Relaxed surfaces of YMnB (Cmcm)

Miller indices refer to the conventional cell with roughly a = 3.2 Å, b = 17.8 Å, c = 3.1 Å. A slab's termination, or an adsorbate's site, needn't be the most stable one. Unless it was free, the lattice is the bulk crystal's, which may come from another functional.

A (010) slab (8 B, 8 Mn and 8 Y atoms), relaxed in r2SCAN:
24
Lattice="3.0792 0 0 0 6.214 0 0 0 31.8117" pbc="T T F"
Y 2.309 0.08 7.709
Y 2.309 3.187 7.709
Mn 0.77 1.634 9.842
Mn 0.77 4.742 9.842
B 2.309 0.081 10.501
B 2.309 3.188 10.501
B 0.77 0.083 11.459
B 0.77 3.19 11.459
Mn 2.309 1.636 12.114
Mn 2.309 4.743 12.114
Y 0.77 0.081 14.304
Y 0.77 3.188 14.304
Y 2.309 1.673 17.508
Y 2.309 4.78 17.508
Mn 0.77 0.118 19.698
Mn 0.77 3.225 19.698
B 2.309 1.672 20.352
B 2.309 4.779 20.352
B 0.77 1.673 21.311
B 0.77 4.78 21.311
Mn 2.309 0.12 21.97
Mn 2.309 3.227 21.97
Y 0.77 1.674 24.103
Y 0.77 4.781 24.103
